Relaxed structures: Pm-3m YPd3(100) on R3m InSe(0001)

5 cells of YPd3(100) on 6 of InSe(0001), with [010] along [1-210]; the film is strained by +2.4% and −1.5% in the plane and −0.3% along its normal. The learned potential PET-MAD placed the film on the substrate, for up to three pairs of terminations. DFT then relaxed up to 6 Å on each side of the interface, with the rest of the substrate held and the rest of the film rigid, and the same atoms of each slab alone.

The interface (36 In, 45 Pd, 36 Se and 15 Y atoms), relaxed in r2SCAN+rVV10:
132
Lattice="4.022 0 0 0 20.8989 0 0 0 48" pbc="T T F"
Se 0.005 0.006 6.635
Se 2.016 3.489 6.635
Se 0.005 6.972 6.635
Se 2.016 10.455 6.635
Se 0.005 13.938 6.635
Se 2.016 17.422 6.635
In 0.005 2.328 7.908
In 2.016 5.812 7.908
In 0.005 9.295 7.908
In 2.016 12.778 7.908
In 0.005 16.261 7.908
In 2.016 19.744 7.908
In 0 2.322 10.704
In 2.011 5.805 10.704
In 0 9.288 10.704
In 2.011 12.772 10.704
In 0 16.255 10.704
In 2.011 19.738 10.704
Se 0 0 11.974
Se 2.011 3.483 11.974
Se 0 6.966 11.974
Se 2.011 10.45 11.974
Se 0 13.933 11.974
Se 2.011 17.416 11.974
Se 0 2.322 15.078
Se 2.011 5.805 15.078
Se 0 9.288 15.078
Se 2.011 12.772 15.078
Se 0 16.255 15.078
Se 2.011 19.738 15.078
In 2.011 1.161 16.348
In 0 4.644 16.348
In 2.011 8.127 16.348
In 0 11.611 16.348
In 2.011 15.094 16.348
In 0 18.577 16.348
In 2.011 1.161 19.136
In 0 4.644 19.136
In 2.011 8.127 19.136
In 0 11.611 19.136
In 2.011 15.094 19.136
In 0 18.577 19.136
Se 0 2.322 20.407
Se 2.011 5.805 20.407
Se 0 9.288 20.407
Se 2.011 12.772 20.407
Se 0 16.255 20.407
Se 2.011 19.738 20.407
Se 2.011 1.161 23.511
Se 0 4.644 23.511
Se 2.011 8.127 23.511
Se 0 11.611 23.511
Se 2.011 15.094 23.511
Se 0 18.577 23.511
In 2 3.482 24.724
In 0.002 20.865 24.702
In 0.033 7.027 24.848
In 2.008 10.438 24.76
In 0.034 13.95 24.884
In 2.028 17.379 24.867
In 0.09 16.891 27.124
In 2.286 13.556 27.31
In 2.047 3.849 27.482
In 3.013 6.629 27.495
In 1.167 10.138 27.542
In 0.095 20.754 27.451
Se 2.106 1.237 28.43
Se 0.977 7.843 29.111
Se 3.216 11.346 29.089
Se 0.29 14.91 29.11
Se 0.178 18.77 29.182
Se 0.103 4.175 29.333
Y 2.238 13.725 31.145
Y 2.208 17.883 31.201
Y 2.206 1.133 31.29
Y 2.18 5.329 31.272
Y 2.209 9.525 31.256
Pd 0.217 11.614 31.381
Pd 0.205 15.815 31.427
Pd 0.177 7.434 31.463
Pd 0.197 19.98 31.463
Pd 0.198 3.17 31.563
Pd 0.198 1.102 33.337
Pd 0.192 5.35 33.327
Pd 2.219 7.429 33.331
Pd 0.198 9.54 33.308
Pd 2.196 11.622 33.272
Pd 0.204 13.683 33.255
Pd 2.219 15.761 33.296
Pd 0.202 17.836 33.298
Pd 2.21 19.922 33.336
Pd 2.206 3.239 33.376
Pd 0.189 11.603 35.336
Y 2.208 13.679 35.34
Pd 0.201 15.749 35.341
Y 2.21 1.13 35.366
Pd 0.199 3.237 35.371
Y 2.211 5.333 35.375
Pd 0.206 7.436 35.351
Y 2.209 9.525 35.365
Y 2.212 17.84 35.353
Pd 0.2 19.924 35.37
Pd 0.199 1.143 37.359
Pd 2.21 3.233 37.361
Pd 0.199 5.322 37.359
Pd 2.21 7.413 37.361
Pd 0.199 9.502 37.359
Pd 2.21 11.593 37.361
Pd 0.199 13.682 37.359
Pd 2.21 15.773 37.361
Pd 0.199 17.862 37.359
Pd 2.21 19.953 37.361
Y 2.211 1.145 39.422
Pd 0.199 3.235 39.384
Y 2.211 5.325 39.422
Pd 0.199 7.415 39.384
Y 2.211 9.505 39.422
Pd 0.199 11.595 39.384
Y 2.211 13.685 39.422
Pd 0.199 15.775 39.384
Y 2.211 17.864 39.422
Pd 0.199 19.954 39.384
Pd 2.209 3.235 41.348
Pd 2.209 7.415 41.348
Pd 2.209 11.594 41.348
Pd 2.209 15.774 41.348
Pd 2.209 19.954 41.348
Pd 0.198 1.145 41.362
Pd 0.198 5.325 41.362
Pd 0.198 9.505 41.362
Pd 0.198 13.685 41.362
Pd 0.198 17.865 41.362

The strained slab of Pm-3m YPd3(100) alone (45 Pd and 15 Y atoms), relaxed in r2SCAN+rVV10:
60
Lattice="4.022 0 0 0 20.8989 0 0 0 24" pbc="T T F"
Y 2.217 1.148 7.024
Y 2.217 5.327 7.024
Y 2.217 9.507 7.024
Y 2.217 13.687 7.024
Y 2.217 17.867 7.024
Pd 0.206 3.237 7.173
Pd 0.206 7.417 7.173
Pd 0.206 11.596 7.173
Pd 0.206 15.776 7.173
Pd 0.206 19.956 7.173
Pd 0.206 1.147 9.022
Pd 2.217 3.237 9.033
Pd 0.206 5.327 9.022
Pd 2.217 7.417 9.033
Pd 0.206 9.506 9.022
Pd 2.217 11.596 9.033
Pd 0.206 13.686 9.022
Pd 2.217 15.776 9.033
Pd 0.206 17.866 9.022
Pd 2.217 19.956 9.033
Y 2.217 1.147 11.071
Pd 0.206 3.237 11.066
Y 2.217 5.327 11.071
Pd 0.206 7.417 11.066
Y 2.217 9.507 11.071
Pd 0.206 11.596 11.066
Y 2.217 13.686 11.071
Pd 0.206 15.776 11.066
Y 2.217 17.866 11.071
Pd 0.206 19.956 11.066
Pd 0.206 1.146 13.067
Pd 2.217 3.237 13.069
Pd 0.206 5.326 13.067
Pd 2.217 7.417 13.069
Pd 0.206 9.506 13.067
Pd 2.217 11.597 13.069
Pd 0.206 13.686 13.067
Pd 2.217 15.777 13.069
Pd 0.206 17.865 13.067
Pd 2.217 19.956 13.069
Y 2.218 1.149 15.13
Pd 0.206 3.239 15.091
Y 2.218 5.329 15.13
Pd 0.206 7.419 15.091
Y 2.218 9.508 15.13
Pd 0.206 11.599 15.091
Y 2.218 13.688 15.13
Pd 0.206 15.778 15.091
Y 2.218 17.868 15.13
Pd 0.206 19.958 15.091
Pd 0.205 1.149 17.07
Pd 2.216 3.239 17.056
Pd 0.205 5.329 17.07
Pd 2.216 7.418 17.056
Pd 0.205 9.509 17.07
Pd 2.216 11.598 17.056
Pd 0.205 13.688 17.07
Pd 2.216 15.778 17.056
Pd 0.205 17.868 17.07
Pd 2.216 19.958 17.056

The interface (36 In, 45 Pd, 36 Se and 15 Y atoms), relaxed in r2SCAN+rVV10:
132
Lattice="4.022 0 0 0 20.8989 0 0 0 48" pbc="T T F"
Se 0.005 0.006 6.682
Se 2.016 3.489 6.682
Se 0.005 6.972 6.682
Se 2.016 10.455 6.682
Se 0.005 13.938 6.682
Se 2.016 17.422 6.682
In 0.005 2.328 7.955
In 2.016 5.812 7.955
In 0.005 9.295 7.955
In 2.016 12.778 7.955
In 0.005 16.261 7.955
In 2.016 19.744 7.955
In 0 2.322 10.75
In 2.011 5.805 10.75
In 0 9.288 10.75
In 2.011 12.772 10.75
In 0 16.255 10.75
In 2.011 19.738 10.75
Se 0 0 12.021
Se 2.011 3.483 12.021
Se 0 6.966 12.021
Se 2.011 10.45 12.021
Se 0 13.933 12.021
Se 2.011 17.416 12.021
Se 0 2.322 15.125
Se 2.011 5.805 15.125
Se 0 9.288 15.125
Se 2.011 12.772 15.125
Se 0 16.255 15.125
Se 2.011 19.738 15.125
In 2.011 1.161 16.395
In 0 4.644 16.395
In 2.011 8.127 16.395
In 0 11.611 16.395
In 2.011 15.094 16.395
In 0 18.577 16.395
In 2.011 1.161 19.183
In 0 4.644 19.183
In 2.011 8.127 19.183
In 0 11.611 19.183
In 2.011 15.094 19.183
In 0 18.577 19.183
Se 0 2.322 20.453
Se 2.011 5.805 20.453
Se 0 9.288 20.453
Se 2.011 12.772 20.453
Se 0 16.255 20.453
Se 2.011 19.738 20.453
Se 2.011 1.161 23.558
Se 0 4.644 23.558
Se 2.011 8.127 23.558
Se 0 11.611 23.558
Se 2.011 15.094 23.558
Se 0 18.577 23.558
In 0 0.005 24.849
In 2.012 3.48 24.82
In 0 6.967 24.826
In 2.008 10.449 24.838
In 0.003 13.931 24.796
In 2.009 17.423 24.815
In 2.141 3.439 27.614
In 3.973 6.984 27.63
In 0.069 13.905 27.563
In 2.049 17.4 27.601
In 1.965 10.45 27.654
In 3.889 20.849 27.675
Se 0.117 4.638 28.927
Se 2.059 15.054 28.872
Se 1.867 1.162 29.026
Se 1.977 8.124 29.013
Se 3.976 11.653 28.977
Se 0.06 18.499 28.997
Pd 1.087 2.681 31.107
Pd 1.106 6.779 31.121
Pd 3.069 13.056 31.138
Pd 3.074 17.338 31.137
Pd 3.127 0.593 31.15
Pd 3.072 4.736 31.182
Pd 3.134 8.875 31.168
Pd 1.048 10.944 31.167
Pd 1.137 15.213 31.195
Pd 1.068 19.44 31.167
Pd 1.077 0.552 33.158
Y 3.098 2.637 33.151
Pd 1.105 4.738 33.153
Y 3.101 6.843 33.16
Pd 1.079 8.93 33.165
Y 3.095 11.031 33.164
Pd 1.088 13.109 33.159
Y 3.106 15.186 33.161
Pd 1.094 17.271 33.164
Y 3.1 19.351 33.164
Pd 3.096 0.561 35.176
Pd 1.088 2.651 35.171
Pd 3.105 4.739 35.171
Pd 1.089 6.829 35.175
Pd 3.097 8.921 35.179
Pd 1.085 11.012 35.18
Pd 3.099 13.101 35.184
Pd 1.09 15.191 35.181
Pd 3.1 17.279 35.184
Pd 1.087 19.372 35.179
Pd 1.089 0.562 37.191
Y 3.098 2.65 37.184
Pd 1.089 4.742 37.191
Y 3.098 6.83 37.184
Pd 1.089 8.922 37.191
Y 3.098 11.01 37.184
Pd 1.089 13.101 37.191
Y 3.098 15.19 37.184
Pd 1.089 17.281 37.191
Y 3.098 19.369 37.184
Pd 3.1 0.561 39.241
Pd 3.1 4.741 39.241
Pd 3.1 8.92 39.241
Pd 3.1 13.1 39.241
Pd 3.1 17.28 39.241
Pd 1.088 2.651 39.254
Pd 1.088 6.831 39.254
Pd 1.088 11.011 39.254
Pd 1.088 15.19 39.254
Pd 1.088 19.37 39.254
Pd 1.087 0.56 41.086
Pd 1.087 4.74 41.086
Pd 1.087 8.92 41.086
Pd 1.087 13.1 41.086
Pd 1.087 17.279 41.086
Y 3.1 2.654 41.323
Y 3.1 6.833 41.323
Y 3.1 11.013 41.323
Y 3.1 15.193 41.323
Y 3.1 19.373 41.323

The strained slab of Pm-3m YPd3(100) alone (45 Pd and 15 Y atoms), relaxed in r2SCAN+rVV10:
60
Lattice="4.022 0 0 0 20.8989 0 0 0 24" pbc="T T F"
Pd 3.096 0.565 6.944
Pd 1.085 2.655 6.94
Pd 3.096 4.745 6.944
Pd 1.085 6.836 6.94
Pd 3.096 8.925 6.944
Pd 1.085 11.015 6.94
Pd 3.096 13.105 6.944
Pd 1.085 15.194 6.94
Pd 3.096 17.285 6.944
Pd 1.085 19.374 6.94
Pd 1.085 0.565 8.918
Y 3.096 2.655 8.888
Pd 1.085 4.745 8.918
Y 3.096 6.835 8.888
Pd 1.085 8.925 8.918
Y 3.097 11.015 8.889
Pd 1.085 13.105 8.918
Y 3.096 15.194 8.889
Pd 1.085 17.285 8.918
Y 3.096 19.374 8.889
Pd 3.097 0.565 10.936
Pd 1.085 2.655 10.932
Pd 3.097 4.745 10.936
Pd 1.085 6.835 10.932
Pd 3.097 8.925 10.936
Pd 1.085 11.015 10.933
Pd 3.097 13.104 10.936
Pd 1.085 15.195 10.932
Pd 3.097 17.284 10.936
Pd 1.085 19.375 10.933
Pd 1.087 0.566 12.939
Y 3.096 2.654 12.932
Pd 1.087 4.745 12.939
Y 3.096 6.834 12.932
Pd 1.087 8.925 12.939
Y 3.096 11.014 12.932
Pd 1.087 13.105 12.939
Y 3.096 15.193 12.932
Pd 1.087 17.285 12.939
Y 3.096 19.373 12.932
Pd 3.097 0.564 14.988
Pd 1.086 2.655 15.002
Pd 3.097 4.744 14.988
Pd 1.086 6.834 15.002
Pd 3.097 8.924 14.988
Pd 1.086 11.014 15.002
Pd 3.097 13.104 14.988
Pd 1.086 15.194 15.002
Pd 3.097 17.284 14.988
Pd 1.086 19.374 15.002
Pd 1.084 0.564 16.834
Pd 1.084 4.744 16.834
Pd 1.084 8.923 16.834
Pd 1.084 13.103 16.834
Pd 1.084 17.283 16.834
Y 3.098 2.657 17.071
Y 3.098 6.837 17.071
Y 3.098 11.017 17.071
Y 3.098 15.197 17.071
Y 3.098 19.376 17.071
